Relaxed point defects in MoW2Te6 (Cmcm)

Each is one defect in a periodic cell, named by the atoms that it adds and removes. Nearby atoms may have rearranged, and its site needn't be the most stable one. Unless it was free, the lattice is the bulk crystal's, which may come from another functional.

One interstitial W atom (Mo6Te36W13, charge +3, atomic moments summing to 2.8 μB), relaxed in r2SCAN+rVV10:
55
Lattice="5.3119 -9.2002 0 5.3119 9.2002 0 0 0 14.1918" pbc="T T T"
Te 7.082 4.081 1.749
Te 5.321 -5.111 1.826
Te 3.536 -2.042 1.775
Te 7.077 -2.042 1.781
Te 5.31 1.02 1.773
Te 8.842 1.02 1.782
Te 5.305 7.161 1.752
Te 1.773 1.045 1.852
Te 3.518 4.083 1.851
Mo 5.283 -7.15 3.608
W 3.52 -4.084 3.564
W 7.067 -4.047 3.619
W 1.755 -1.041 3.566
Mo 5.311 -1.011 3.576
W 8.862 -1.026 3.572
W 3.581 2.032 3.622
W 7.071 2.058 3.57
Mo 5.341 5.135 3.555
Te 5.285 -5.098 5.393
Te 3.524 -2.054 5.363
Te 7.08 -2.019 5.396
Te 1.765 1.003 5.38
Te 5.331 1.013 5.402
Te 8.829 1.012 5.377
Te 3.556 4.106 5.379
Te 7.078 4.096 5.368
Te 5.312 7.149 5.375
Te 5.295 -7.174 8.794
Te 3.528 -4.082 8.801
Te 7.089 -4.071 8.812
Te 1.778 -1.049 8.796
Te 5.327 -1.015 8.814
Te 8.851 -1.015 8.818
Te 3.566 2.031 8.803
Te 7.087 2.037 8.824
Te 5.34 5.121 8.791
Mo 5.28 -5.119 10.578
W 3.555 -2.049 10.611
W 7.084 -2.021 10.621
W 1.765 0.984 10.568
Mo 5.336 1.003 10.63
W 8.836 1.005 10.625
W 3.587 4.096 10.569
W 7.078 4.079 10.617
Mo 5.306 7.145 10.614
Te 7.091 -4.113 12.331
Te 3.529 2.05 12.346
Te 5.333 -7.159 12.357
Te 3.541 -4.087 12.409
Te 1.776 -1.028 12.401
Te 5.318 -1.029 12.426
Te 8.86 -1.026 12.425
Te 7.089 2.051 12.433
Te 5.321 5.113 12.417
W 1.778 3.068 14.19

One interstitial W atom (Mo6Te36W13, charge +1, atomic moments summing to 0.9 μB), relaxed in r2SCAN+rVV10:
55
Lattice="5.3119 -9.2002 0 5.3119 9.2002 0 0 0 14.1918" pbc="T T T"
Te 7.064 -1.93 1.548
Te 5.406 0.948 1.575
Te 8.763 0.97 1.574
Te 3.532 -2.051 1.745
Te 7.064 4.019 1.726
Te 3.589 4.107 1.724
Te 5.256 -5.07 1.756
Te 1.773 0.976 1.77
Te 5.25 7.162 1.759
Mo 4.95 -7.343 3.534
W 7.103 -6.088 3.532
W 3.459 -4.082 3.532
W 7.127 -3.613 3.529
W 1.753 -1.08 3.532
Mo 5.38 -0.989 3.531
W 8.728 -0.941 3.532
W 3.943 1.865 3.532
W 7.09 1.915 3.533
Mo 5.354 5.106 3.534
Te 5.257 -5.069 5.308
Te 3.534 -2.051 5.319
Te 1.775 0.975 5.295
Te 7.067 4.019 5.34
Te 3.586 4.108 5.343
Te 5.251 7.164 5.307
Te 7.063 -1.932 5.511
Te 5.407 0.948 5.489
Te 8.763 0.968 5.494
Te 5.316 -7.147 8.829
Te 3.539 -4.08 8.833
Te 7.083 -4.083 8.845
Te 1.771 -1.015 8.834
Te 5.306 -1.02 8.842
Te 8.858 -1.016 8.847
Te 3.539 2.053 8.839
Te 5.316 5.12 8.823
Te 7.083 2.057 8.852
Mo 5.301 -5.116 10.631
W 3.536 -2.046 10.63
W 7.074 -2.041 10.631
W 1.761 1.026 10.63
Mo 5.303 1.018 10.632
W 8.863 1.028 10.631
W 3.553 4.093 10.629
W 7.074 4.104 10.63
Mo 5.314 7.148 10.63
Te 5.316 -7.147 12.432
Te 3.539 -4.08 12.429
Te 7.085 -4.084 12.418
Te 1.77 -1.015 12.426
Te 5.306 -1.02 12.422
Te 8.859 -1.016 12.414
Te 3.539 2.053 12.422
Te 7.084 2.057 12.411
Te 5.314 5.12 12.434

One interstitial Mo atom (Mo7Te36W12, charge +4), relaxed in r2SCAN+rVV10:
55
Lattice="5.3119 -9.2002 0 5.3119 9.2002 0 0 0 14.1918" pbc="T T T"
Te 7.086 4.081 1.724
Te 5.304 7.175 1.74
Te 5.309 -5.158 1.817
Te 3.541 -2.032 1.761
Te 7.076 -2.039 1.766
Te 5.313 1.012 1.759
Te 8.833 1.011 1.763
Te 1.751 1.069 1.835
Te 3.528 4.06 1.829
W 3.524 -4.077 3.545
Mo 5.345 5.14 3.531
Mo 5.244 -7.18 3.618
W 7.065 -4.035 3.591
W 1.761 -1.031 3.556
Mo 5.309 -1.019 3.576
W 8.859 -1.025 3.571
W 3.594 2.012 3.609
W 7.074 2.062 3.559
Te 3.558 4.104 5.349
Te 7.08 4.1 5.35
Te 5.285 -5.1 5.375
Te 3.52 -2.056 5.359
Te 7.076 -2.038 5.395
Te 1.761 1.006 5.377
Te 5.332 1.01 5.403
Te 8.806 0.998 5.398
Te 5.314 7.146 5.363
Te 5.293 -7.177 8.829
Te 3.524 -4.078 8.795
Te 7.094 -4.071 8.819
Te 1.778 -1.034 8.792
Te 5.332 -1.012 8.825
Te 8.85 -1.013 8.821
Te 3.568 2.033 8.818
Te 7.084 2.031 8.841
Te 5.362 5.134 8.778
Mo 5.263 -5.096 10.587
W 3.547 -2.046 10.612
W 7.089 -2.026 10.633
W 1.778 0.967 10.592
Mo 5.33 1.005 10.65
W 8.826 0.988 10.65
W 3.623 4.12 10.563
W 7.084 4.074 10.629
Mo 5.308 7.153 10.616
Te 7.11 -4.131 12.344
Te 5.327 -7.141 12.365
Te 3.539 -4.08 12.426
Te 1.777 -1.028 12.422
Te 5.311 -1.038 12.433
Te 8.863 -1.039 12.448
Te 3.538 2.095 12.367
Te 5.331 5.123 12.432
Te 7.086 2.051 12.458
Mo 7.081 -6.126 14.187

One interstitial Mo atom (Mo7Te36W12, charge +2), relaxed in r2SCAN+rVV10:
55
Lattice="5.3119 -9.2002 0 5.3119 9.2002 0 0 0 14.1918" pbc="T T T"
Te 7.082 -1.954 1.545
Te 5.402 0.973 1.568
Te 8.726 0.953 1.601
Te 5.254 -5.085 1.738
Te 1.763 0.975 1.746
Te 3.589 4.109 1.741
Te 7.066 4.059 1.684
Te 5.283 7.156 1.724
Te 3.556 -2.041 1.766
Mo 4.937 -7.358 3.531
Mo 7.074 -6.117 3.529
W 3.456 -4.103 3.529
W 7.092 -3.64 3.53
W 1.744 -1.07 3.528
Mo 5.428 -0.974 3.529
W 8.778 -1.025 3.532
W 3.914 1.843 3.528
W 7.056 2.027 3.531
Mo 5.379 5.128 3.53
Te 5.253 -5.083 5.318
Te 3.558 -2.041 5.292
Te 1.766 0.974 5.31
Te 3.588 4.111 5.318
Te 5.288 7.158 5.336
Te 7.069 4.06 5.377
Te 7.082 -1.953 5.516
Te 5.402 0.974 5.492
Te 8.728 0.952 5.461
Te 5.316 -7.146 8.837
Te 3.543 -4.078 8.841
Te 1.774 -1.014 8.843
Te 5.309 -1.018 8.848
Te 3.54 2.053 8.846
Te 5.316 5.12 8.834
Te 7.084 -4.084 8.853
Te 8.86 -1.014 8.855
Te 7.086 2.058 8.86
Mo 5.303 -5.117 10.639
W 3.54 -2.045 10.637
W 7.077 -2.041 10.638
W 1.762 1.027 10.638
Mo 5.304 1.019 10.637
W 8.866 1.029 10.638
W 3.553 4.092 10.636
W 7.078 4.107 10.637
Mo 5.317 7.149 10.637
Te 5.317 -7.147 12.441
Te 3.542 -4.077 12.435
Te 7.087 -4.085 12.423
Te 1.774 -1.015 12.431
Te 5.31 -1.018 12.427
Te 8.861 -1.016 12.418
Te 3.54 2.054 12.428
Te 7.087 2.059 12.414
Te 5.315 5.121 12.439

One interstitial Mo atom (Mo7Te36W12, charge +3, atomic moments summing to 2.7 μB), relaxed in r2SCAN+rVV10:
55
Lattice="5.3119 -9.2002 0 5.3119 9.2002 0 0 0 14.1918" pbc="T T T"
Te 5.309 -5.102 1.828
Te 3.534 -2.042 1.781
Te 7.076 -2.038 1.784
Te 5.311 1.02 1.774
Te 8.84 1.019 1.785
Te 7.081 4.082 1.752
Te 5.305 7.161 1.759
Te 1.773 1.031 1.851
Te 3.527 4.092 1.854
Mo 5.286 -7.149 3.603
W 3.515 -4.085 3.57
W 7.066 -4.047 3.617
W 1.753 -1.041 3.574
Mo 5.312 -1.01 3.58
W 8.861 -1.025 3.577
W 3.577 2.034 3.617
W 7.071 2.061 3.572
Mo 5.344 5.135 3.563
Te 5.286 -5.099 5.394
Te 3.525 -2.053 5.368
Te 7.079 -2.021 5.398
Te 1.765 1.006 5.381
Te 5.327 1.017 5.4
Te 8.832 1.016 5.378
Te 3.553 4.105 5.38
Te 7.077 4.094 5.376
Te 5.31 7.15 5.383
Te 5.297 -7.174 8.795
Te 3.531 -4.085 8.801
Te 7.09 -4.075 8.811
Te 1.777 -1.048 8.795
Te 5.327 -1.016 8.809
Te 8.854 -1.017 8.809
Te 3.564 2.032 8.801
Te 7.086 2.038 8.815
Te 5.338 5.118 8.792
Mo 5.284 -5.121 10.582
W 3.554 -2.051 10.608
W 7.088 -2.021 10.613
W 1.768 0.984 10.571
Mo 5.34 1.005 10.622
W 8.831 1.004 10.618
W 3.584 4.093 10.573
W 7.08 4.077 10.615
Mo 5.306 7.145 10.611
Te 7.092 -4.1 12.331
Te 3.541 2.042 12.346
Te 5.323 -7.167 12.352
Te 3.541 -4.087 12.407
Te 1.777 -1.031 12.399
Te 5.32 -1.028 12.419
Te 8.859 -1.026 12.421
Te 7.089 2.049 12.43
Te 5.323 5.113 12.414
Mo 1.777 3.069 14.19

One interstitial Mo atom (Mo7Te36W12, charge +1, atomic moments summing to 0.9 μB), relaxed in r2SCAN+rVV10:
55
Lattice="5.3119 -9.2002 0 5.3119 9.2002 0 0 0 14.1918" pbc="T T T"
Te 7.067 -1.928 1.557
Te 5.406 0.951 1.579
Te 8.763 0.971 1.58
Te 3.534 -2.05 1.746
Te 7.065 4.023 1.725
Te 3.584 4.11 1.734
Te 5.261 -5.065 1.761
Te 1.776 0.974 1.775
Te 5.255 7.161 1.756
Mo 4.953 -7.34 3.535
Mo 7.097 -6.094 3.534
W 3.456 -4.081 3.533
W 7.126 -3.619 3.532
W 1.753 -1.085 3.534
Mo 5.381 -0.986 3.533
W 8.738 -0.944 3.534
W 3.942 1.87 3.534
W 7.089 1.924 3.535
Mo 5.358 5.109 3.535
Te 5.26 -5.065 5.305
Te 3.536 -2.05 5.322
Te 1.778 0.973 5.293
Te 7.068 4.024 5.345
Te 3.582 4.109 5.337
Te 5.256 7.162 5.313
Te 7.067 -1.93 5.509
Te 5.407 0.951 5.49
Te 8.765 0.97 5.492
Te 5.317 -7.148 8.831
Te 3.541 -4.081 8.835
Te 7.085 -4.084 8.847
Te 1.773 -1.015 8.837
Te 5.307 -1.02 8.843
Te 8.859 -1.017 8.849
Te 3.541 2.053 8.841
Te 5.317 5.119 8.826
Te 7.085 2.057 8.854
Mo 5.303 -5.117 10.633
W 3.538 -2.047 10.632
W 7.076 -2.041 10.633
W 1.763 1.026 10.632
Mo 5.304 1.018 10.634
W 8.866 1.027 10.633
W 3.555 4.093 10.632
W 7.076 4.104 10.633
Mo 5.316 7.147 10.632
Te 5.318 -7.148 12.435
Te 3.541 -4.081 12.431
Te 7.087 -4.085 12.42
Te 1.772 -1.016 12.428
Te 5.308 -1.02 12.424
Te 8.861 -1.017 12.416
Te 3.54 2.053 12.425
Te 7.086 2.057 12.413
Te 5.316 5.119 12.437

Te in place of one W atom (Mo6Te37W11, charge +2, atomic moments summing to 1.6 μB), relaxed in r2SCAN+rVV10:
54
Lattice="5.3119 -9.2002 0 5.3119 9.2002 0 0 0 14.1918" pbc="T T T"
Te 7.079 -2.002 1.649
Te 1.489 0.992 1.653
Te 5.583 1.026 1.674
Te 8.849 0.967 1.655
Te 7.111 4.11 1.742
Te 5.289 7.195 1.674
Te 5.313 -5.102 1.765
Te 3.532 -2.017 1.75
Te 3.555 4.248 1.763
W 3.545 -4.079 3.549
W 7.035 -3.935 3.518
W 8.83 -1.021 3.543
Mo 5.397 5.246 3.521
Mo 5.141 -7.183 3.561
Mo 5.386 -1.058 3.556
W 1.694 -1.048 3.558
Te 3.52 1.229 3.608
W 7.276 2.06 3.555
Te 3.556 4.101 5.095
Te 5.329 -5.094 5.325
Te 7.095 4.115 5.345
Te 3.534 -2.023 5.36
Te 7.094 -2.036 5.42
Te 5.275 7.16 5.4
Te 1.458 0.962 5.504
Te 5.618 0.987 5.479
Te 8.845 0.953 5.452
Te 3.541 2.046 8.848
Te 5.307 5.102 8.841
Te 5.313 -7.155 8.857
Te 3.542 -4.09 8.852
Te 7.091 -4.096 8.857
Te 1.773 -1.029 8.863
Te 5.31 -1.028 8.853
Te 8.851 -1.031 8.863
Te 7.082 2.047 8.868
Mo 5.307 -5.121 10.648
W 3.547 -2.057 10.649
W 7.07 -2.056 10.649
W 1.769 1.018 10.647
Mo 5.297 1.008 10.648
W 8.856 1.012 10.646
W 7.073 4.092 10.648
Mo 5.306 7.131 10.649
W 3.548 4.077 10.651
Te 5.312 -7.156 12.437
Te 3.541 -4.091 12.444
Te 7.088 -4.096 12.442
Te 1.772 -1.026 12.432
Te 5.309 -1.025 12.447
Te 8.852 -1.028 12.432
Te 7.082 2.045 12.428
Te 3.539 2.043 12.45
Te 5.31 5.103 12.453

Te in place of one W atom (Mo6Te37W11, charge +4), relaxed in r2SCAN+rVV10:
54
Lattice="5.3119 -9.2002 0 5.3119 9.2002 0 0 0 14.1918" pbc="T T T"
Te 1.433 0.978 1.647
Te 5.632 1.005 1.646
Te 8.845 0.957 1.582
Te 5.33 -5.101 1.729
Te 7.084 -2.018 1.665
Te 7.106 4.107 1.724
Te 5.279 7.182 1.679
Te 3.527 -2.06 1.755
Te 3.566 4.164 1.939
Mo 5.047 -7.13 3.549
W 3.564 -4.161 3.548
W 7.003 -3.941 3.548
W 1.685 -1.067 3.548
Mo 5.382 -1.078 3.542
W 8.833 -0.987 3.548
Te 3.53 1.182 3.535
W 7.365 2.077 3.541
Mo 5.436 5.253 3.555
Te 3.563 4.174 5.178
Te 3.53 -2.057 5.338
Te 5.33 -5.1 5.37
Te 7.084 -2.012 5.431
Te 1.446 0.995 5.443
Te 5.631 1 5.427
Te 7.109 4.102 5.373
Te 5.282 7.187 5.42
Te 8.841 0.958 5.509
Te 3.539 2.055 8.841
Te 5.302 5.107 8.836
Te 5.315 -7.15 8.861
Te 3.538 -4.086 8.852
Te 7.089 -4.093 8.853
Te 1.771 -1.023 8.859
Te 5.304 -1.021 8.851
Te 8.848 -1.024 8.868
Te 7.077 2.053 8.868
Mo 5.309 -5.115 10.645
W 3.541 -2.052 10.644
W 7.068 -2.061 10.641
W 1.78 1.021 10.645
Mo 5.287 1.017 10.646
W 8.853 1.022 10.644
W 3.548 4.089 10.644
W 7.068 4.09 10.644
Mo 5.306 7.134 10.649
Te 5.316 -7.148 12.428
Te 3.541 -4.085 12.436
Te 7.094 -4.094 12.442
Te 1.776 -1.021 12.43
Te 5.309 -1.023 12.439
Te 8.849 -1.024 12.423
Te 3.541 2.057 12.449
Te 7.081 2.052 12.424
Te 5.306 5.107 12.45

Te in place of one W atom (Mo6Te37W11, charge -2), relaxed in r2SCAN+rVV10:
54
Lattice="5.3119 -9.2002 0 5.3119 9.2002 0 0 0 14.1918" pbc="T T T"
Te 1.434 0.841 1.342
Te 7.105 -2.035 1.573
Te 5.412 1.02 1.742
Te 7.169 4.128 1.727
Te 5.267 7.133 1.729
Te 5.417 -5.141 1.829
Te 8.81 0.984 1.818
Te 3.583 4.199 1.783
Te 3.556 -1.915 1.871
Mo 5.418 -7.325 3.547
W 3.592 -4.075 3.548
W 7.117 -3.838 3.545
Mo 5.577 -1.056 3.547
W 8.768 -1.144 3.547
W 1.591 -0.867 3.547
Te 2.951 1.678 3.549
W 7.101 2.133 3.547
Mo 5.452 5.177 3.551
Te 3.556 -1.915 5.226
Te 5.418 -5.141 5.262
Te 5.414 1.015 5.348
Te 8.812 0.984 5.276
Te 3.582 4.201 5.315
Te 7.171 4.127 5.371
Te 5.268 7.136 5.365
Te 7.109 -2.036 5.518
Te 1.433 0.843 5.755
Te 3.556 -4.072 8.837
Te 7.1 -4.074 8.846
Te 5.327 -1.009 8.833
Te 8.86 -1.007 8.849
Te 3.545 2.056 8.847
Te 7.087 2.062 8.842
Te 5.322 5.112 8.834
Te 5.304 -7.129 8.857
Te 1.788 -1.03 8.868
Mo 5.317 -5.09 10.645
W 3.578 -2.043 10.646
W 7.082 -2.032 10.647
W 1.762 1.03 10.644
Mo 5.32 1.023 10.641
W 8.849 1.034 10.643
W 3.557 4.097 10.643
W 7.091 4.101 10.646
Mo 5.31 7.142 10.641
Te 5.302 -7.13 12.432
Te 7.103 -4.077 12.445
Te 1.786 -1.031 12.418
Te 8.865 -1.006 12.439
Te 3.546 2.055 12.439
Te 7.086 2.058 12.446
Te 3.557 -4.072 12.455
Te 5.328 -1.003 12.457
Te 5.32 5.114 12.452

Te in place of one W atom (Mo6Te37W11, charge +3, atomic moments summing to 0.7 μB), relaxed in r2SCAN+rVV10:
54
Lattice="5.3119 -9.2002 0 5.3119 9.2002 0 0 0 14.1918" pbc="T T T"
Te 8.842 0.974 1.593
Te 5.317 -5.101 1.719
Te 7.077 -1.997 1.651
Te 1.475 1.015 1.693
Te 5.588 1.033 1.698
Te 7.11 4.103 1.716
Te 3.562 4.249 1.732
Te 5.293 7.211 1.669
Te 3.53 -2.039 1.767
W 3.559 -4.145 3.542
W 7.023 -3.951 3.5
W 8.832 -0.98 3.537
Mo 5.409 5.243 3.497
Mo 5.047 -7.126 3.559
W 1.686 -1.06 3.564
Mo 5.387 -1.074 3.56
Te 3.529 1.212 3.648
W 7.358 2.079 3.555
Te 3.556 4.09 5.065
Te 5.342 -5.089 5.348
Te 3.531 -2.056 5.349
Te 7.086 4.113 5.35
Te 7.103 -2.048 5.401
Te 5.265 7.15 5.389
Te 1.415 0.971 5.496
Te 5.657 0.977 5.485
Te 8.842 0.953 5.513
Te 3.542 2.048 8.849
Te 5.307 5.103 8.847
Te 5.315 -7.153 8.863
Te 3.542 -4.088 8.857
Te 7.093 -4.094 8.86
Te 1.773 -1.028 8.865
Te 5.311 -1.028 8.854
Te 8.853 -1.03 8.87
Te 7.081 2.052 8.873
W 1.773 1.019 10.649
Mo 5.296 1.009 10.649
W 8.855 1.016 10.65
Mo 5.308 -5.119 10.651
W 3.545 -2.055 10.652
W 7.069 -2.055 10.651
W 3.548 4.077 10.655
W 7.073 4.093 10.653
Mo 5.31 7.133 10.655
Te 5.315 -7.155 12.437
Te 3.541 -4.087 12.445
Te 7.089 -4.096 12.444
Te 1.774 -1.022 12.438
Te 5.307 -1.022 12.449
Te 8.85 -1.026 12.431
Te 7.078 2.045 12.43
Te 3.54 2.044 12.454
Te 5.309 5.105 12.455

Te in place of one W atom (Mo6Te37W11, charge +1, atomic moments summing to 0.8 μB), relaxed in r2SCAN+rVV10:
54
Lattice="5.3119 -9.2002 0 5.3119 9.2002 0 0 0 14.1918" pbc="T T T"
Te 7.074 -1.994 1.649
Te 1.515 1.007 1.674
Te 5.555 1.035 1.699
Te 8.849 0.971 1.682
Te 3.55 4.263 1.702
Te 5.302 7.205 1.685
Te 5.304 -5.108 1.774
Te 3.531 -1.996 1.764
Te 7.115 4.104 1.751
W 3.544 -4.051 3.549
W 7.044 -3.945 3.502
W 8.828 -1.027 3.544
Mo 5.382 5.227 3.503
Mo 5.165 -7.2 3.573
W 1.694 -1.027 3.576
Mo 5.389 -1.048 3.57
W 7.254 2.044 3.568
Te 3.518 1.245 3.676
Te 3.549 4.072 5.063
Te 5.328 -5.092 5.309
Te 7.09 4.117 5.329
Te 7.099 -2.05 5.411
Te 3.535 -2.015 5.369
Te 8.847 0.951 5.444
Te 5.269 7.141 5.386
Te 1.454 0.949 5.548
Te 5.62 0.973 5.517
Te 3.542 -4.09 8.843
Te 5.311 -1.031 8.848
Te 3.542 2.047 8.843
Te 5.307 5.101 8.836
Te 5.311 -7.154 8.853
Te 7.092 -4.096 8.852
Te 1.772 -1.031 8.859
Te 8.851 -1.032 8.855
Te 7.085 2.049 8.863
Mo 5.306 -5.119 10.641
W 3.548 -2.058 10.643
W 7.074 -2.055 10.645
W 1.768 1.019 10.64
Mo 5.3 1.008 10.641
W 8.857 1.01 10.641
W 3.549 4.078 10.648
W 7.075 4.094 10.642
Mo 5.307 7.131 10.642
Te 5.312 -7.157 12.434
Te 3.543 -4.091 12.441
Te 7.086 -4.095 12.437
Te 1.774 -1.027 12.427
Te 5.31 -1.024 12.442
Te 8.855 -1.028 12.431
Te 3.541 2.041 12.444
Te 7.084 2.045 12.424
Te 5.315 5.105 12.449

Te in place of one W atom (Mo6Te37W11, charge -1, atomic moments summing to 0.8 μB), loosely relaxed in r2SCAN+rVV10:
54
Lattice="5.3119 -9.2002 0 5.3119 9.2002 0 0 0 14.1918" pbc="T T T"
Te 1.434 0.848 1.382
Te 7.113 -2.043 1.592
Te 5.427 0.999 1.731
Te 7.132 4.119 1.74
Te 5.273 7.151 1.711
Te 5.385 -5.12 1.807
Te 3.562 -1.938 1.846
Te 8.833 0.988 1.82
Te 3.582 4.216 1.762
Mo 5.417 -7.273 3.549
W 3.563 -4.077 3.548
W 7.091 -3.875 3.54
Mo 5.55 -1.078 3.55
W 8.787 -1.141 3.547
W 1.624 -0.896 3.549
Te 2.999 1.679 3.548
W 7.089 2.095 3.547
Mo 5.416 5.216 3.549
Te 5.389 -5.118 5.282
Te 3.563 -1.938 5.253
Te 8.832 0.988 5.276
Te 3.589 4.214 5.317
Te 5.431 0.991 5.372
Te 7.133 4.119 5.358
Te 5.275 7.155 5.383
Te 7.121 -2.052 5.499
Te 1.438 0.85 5.721
Te 3.554 -4.072 8.84
Te 7.1 -4.075 8.849
Te 5.327 -1.009 8.836
Te 8.861 -1.006 8.85
Te 3.55 2.059 8.847
Te 7.09 2.063 8.846
Te 5.323 5.115 8.837
Te 5.31 -7.131 8.857
Te 1.787 -1.024 8.868
Mo 5.317 -5.092 10.644
W 3.574 -2.042 10.645
W 7.084 -2.032 10.646
W 1.768 1.033 10.644
Mo 5.321 1.023 10.642
W 8.853 1.034 10.643
W 3.558 4.097 10.644
W 7.091 4.103 10.646
Mo 5.31 7.145 10.642
Te 5.308 -7.131 12.431
Te 7.101 -4.076 12.442
Te 1.786 -1.025 12.418
Te 8.864 -1.005 12.437
Te 3.55 2.057 12.439
Te 7.09 2.059 12.443
Te 3.556 -4.071 12.452
Te 5.327 -1.004 12.454
Te 5.322 5.117 12.45

Te in place of one Mo atom (Mo5Te37W12, charge +2), relaxed in r2SCAN+rVV10:
54
Lattice="5.3119 -9.2002 0 5.3119 9.2002 0 0 0 14.1918" pbc="T T T"
Te 5.298 0.975 1.599
Te 5.327 -4.931 1.661
Te 3.534 -1.993 1.653
Te 7.08 -1.979 1.689
Te 8.58 1.039 1.74
Te 3.574 4.097 1.733
Te 2.024 1.033 1.762
Te 7.08 4.088 1.754
Te 5.306 7.183 1.775
W 7.164 -3.973 3.48
W 3.498 -3.948 3.492
Mo 5.281 -0.972 3.548
W 1.846 -1.096 3.589
W 8.79 -1.057 3.593
W 6.797 2.043 3.587
W 3.832 2.061 3.585
Mo 5.318 5.097 3.553
Te 5.292 -7.968 3.737
Te 5.321 -5.138 5.048
Te 3.533 4.12 5.34
Te 7.116 4.108 5.328
Te 3.572 -2.07 5.411
Te 7.034 -2.071 5.376
Te 5.31 7.153 5.391
Te 5.295 0.945 5.55
Te 2.116 0.955 5.525
Te 8.485 0.954 5.543
Te 5.314 -7.149 8.824
Te 3.552 -4.092 8.837
Te 7.078 -4.093 8.844
Te 5.314 -1.031 8.847
Te 8.855 -1.025 8.844
Te 5.316 5.115 8.827
Te 1.772 -1.025 8.852
Te 3.539 2.056 8.856
Te 7.085 2.052 8.863
Mo 5.306 -5.127 10.641
W 3.544 -2.058 10.634
W 7.084 -2.051 10.635
W 1.754 1.025 10.631
Mo 5.303 1.009 10.632
W 8.868 1.017 10.632
W 3.551 4.095 10.633
W 7.077 4.1 10.63
Mo 5.307 7.142 10.632
Te 5.314 -7.157 12.446
Te 3.542 -4.089 12.433
Te 7.088 -4.089 12.427
Te 1.769 -1.018 12.422
Te 5.315 -1.027 12.426
Te 8.859 -1.02 12.428
Te 3.538 2.049 12.42
Te 7.086 2.049 12.413
Te 5.317 5.114 12.437

Te in place of one Mo atom (Mo5Te37W12, charge +4), relaxed in r2SCAN+rVV10:
54
Lattice="5.3119 -9.2002 0 5.3119 9.2002 0 0 0 14.1918" pbc="T T T"
Te 5.299 0.956 1.57
Te 3.547 -2.019 1.653
Te 7.055 -2.02 1.673
Te 2.086 1.007 1.674
Te 8.508 0.985 1.67
Te 3.564 4.113 1.719
Te 7.09 4.098 1.733
Te 5.306 7.155 1.751
Te 5.33 -5.031 1.926
W 3.457 -3.935 3.541
W 7.209 -3.948 3.547
W 1.854 -1.093 3.545
Mo 5.292 -0.986 3.546
W 3.837 2.086 3.542
Mo 5.322 5.054 3.546
Te 5.293 -8.021 3.554
W 8.768 -1.076 3.55
W 6.79 2.074 3.552
Te 5.331 -5.035 5.158
Te 5.307 7.155 5.344
Te 3.551 -2.023 5.436
Te 7.055 -2.023 5.418
Te 2.1 0.993 5.42
Te 8.511 0.995 5.438
Te 3.564 4.109 5.372
Te 7.093 4.103 5.36
Te 5.293 0.954 5.524
Te 5.31 -7.143 8.839
Te 3.552 -4.095 8.848
Te 7.078 -4.091 8.842
Te 1.766 -1.02 8.855
Te 5.312 -1.024 8.868
Te 8.855 -1.023 8.856
Te 3.537 2.052 8.863
Te 7.088 2.051 8.864
Te 5.313 5.115 8.856
Mo 5.316 -5.109 10.646
W 3.533 -2.066 10.639
W 1.747 1.023 10.644
Mo 5.309 1.026 10.645
W 8.869 1.016 10.646
W 3.534 4.082 10.646
W 7.088 4.087 10.647
Mo 5.309 7.155 10.647
W 7.082 -2.062 10.651
Te 3.555 -4.092 12.447
Te 7.08 -4.092 12.444
Te 1.77 -1.021 12.434
Te 5.311 -1.024 12.421
Te 8.86 -1.019 12.437
Te 3.54 2.051 12.427
Te 7.09 2.052 12.426
Te 5.316 5.115 12.436
Te 5.316 -7.143 12.453

Te in place of one Mo atom (Mo5Te37W12, charge -2), relaxed in r2SCAN+rVV10:
54
Lattice="5.3119 -9.2002 0 5.3119 9.2002 0 0 0 14.1918" pbc="T T T"
Te 8.529 0.817 1.324
Te 3.576 -2.055 1.57
Te 7.047 -2.084 1.735
Te 3.641 4.112 1.722
Te 5.366 -5.016 1.796
Te 1.868 0.994 1.766
Te 5.273 0.975 1.812
Te 7.201 4.014 1.839
Te 5.335 7.263 1.876
Te 4.713 -7.545 3.549
W 3.578 -3.851 3.545
W 2.051 -1.096 3.549
Mo 5.225 -1.149 3.548
W 8.684 -0.876 3.548
W 7.197 1.827 3.547
W 3.57 2.125 3.549
Mo 5.37 5.098 3.549
W 7.245 -4.049 3.552
Te 5.334 7.263 5.223
Te 5.366 -5.017 5.301
Te 1.871 0.991 5.329
Te 5.275 0.974 5.284
Te 7.204 4.015 5.252
Te 7.049 -2.08 5.361
Te 3.643 4.11 5.38
Te 3.581 -2.058 5.524
Te 8.527 0.82 5.774
Te 5.313 -7.152 8.836
Te 3.551 -4.08 8.843
Te 7.089 -4.093 8.846
Te 1.781 -1.013 8.848
Te 5.317 -1.015 8.839
Te 3.538 2.056 8.838
Te 5.325 5.12 8.826
Te 8.865 -1.038 8.866
Te 7.071 2.065 8.869
Mo 5.31 -5.12 10.643
W 7.07 -2.052 10.641
W 3.554 -2.04 10.647
W 1.77 1.033 10.642
Mo 5.29 1.018 10.642
W 8.856 1.019 10.643
W 3.563 4.091 10.645
W 7.08 4.116 10.645
Mo 5.333 7.138 10.646
Te 5.313 -7.153 12.449
Te 3.554 -4.082 12.448
Te 7.088 -4.092 12.437
Te 1.782 -1.007 12.443
Te 5.322 -1.014 12.448
Te 8.863 -1.038 12.42
Te 3.538 2.053 12.449
Te 7.07 2.064 12.419
Te 5.326 5.119 12.464
